Relaxed surfaces of Cs12FTeH11S6Se4 (Pm)

Miller indices refer to the conventional cell with roughly a = 8.3 Å, b = 13.8 Å, c = 8.3 Å, beta = 90.2°. A slab's termination, or an adsorbate's site, needn't be the most stable one. Unless it was free, the lattice is the bulk crystal's, which may come from another functional.

A (001) slab (24 Cs, 2 F, 22 H, 12 S, 8 Se and 2 Te atoms), relaxed in r2SCAN+rVV10 with the first 35 atoms held:
70
Lattice="8.3081 0 0 0 13.8116 0 0 0 33.1714" pbc="T T F"
Cs 4.125 6.906 12.411
Cs 8.277 6.906 12.429
Cs 4.15 2.288 12.528
Cs 8.292 2.417 12.486
Cs 8.292 11.395 12.486
Cs 4.15 11.523 12.528
H 1.998 0 13.186
S 6.212 0 14.48
H 7.567 0 14.474
Se 2.097 4.62 14.52
S 6.233 4.642 14.543
Se 2.097 9.191 14.52
S 6.233 9.17 14.543
S 2.001 0 14.552
H 4.878 4.643 14.557
H 4.878 9.168 14.557
H 2.087 4.606 16.004
H 2.087 9.205 16.004
Cs 4.134 2.184 16.512
Cs 8.297 2.31 16.544
Cs 8.297 11.502 16.544
Cs 4.134 11.627 16.512
Cs 4.127 6.906 16.648
Cs 8.275 6.906 16.627
H 6.168 4.554 17.226
H 6.168 9.258 17.226
Te 2.066 0 18.746
F 7.191 0 18.673
H 8.216 0 18.711
H 3.358 4.545 18.674
Se 6.161 4.52 18.708
S 2.007 4.635 18.685
S 2.007 9.176 18.685
H 3.358 9.266 18.674
Se 6.161 9.292 18.708
Cs 0.309 2.555 8.459
Cs 3.792 6.906 8.537
Cs 0.309 11.256 8.459
H 5.141 3.465 9.527
H 5.141 10.346 9.527
Se 6.083 4.489 10.007
Se 6.083 9.323 10.007
Te 2.317 0 10.163
H 0.206 0 10.268
F 7.47 0 10.258
H 3.164 4.258 10.335
H 3.164 9.553 10.335
S 1.92 4.753 10.475
S 1.92 9.059 10.475
Cs 8.298 6.906 20.71
Cs 4.092 2.391 20.786
Cs 4.031 6.906 20.771
Cs 4.092 11.421 20.786
Cs 0.032 2.394 21.089
Cs 0.032 11.417 21.089
H 2.218 0 21.638
S 6.109 0 22.703
S 6.158 4.619 22.812
S 6.158 9.193 22.812
H 4.845 4.896 22.945
H 4.845 8.916 22.945
S 2.143 0 22.998
H 7.405 0 23.081
Se 2.002 4.662 23.281
Se 2.002 9.149 23.281
H 2.864 5.77 23.71
H 2.864 8.041 23.71
Cs 4.336 2.266 24.603
Cs 4.336 11.545 24.603
Cs 7.873 6.906 24.708
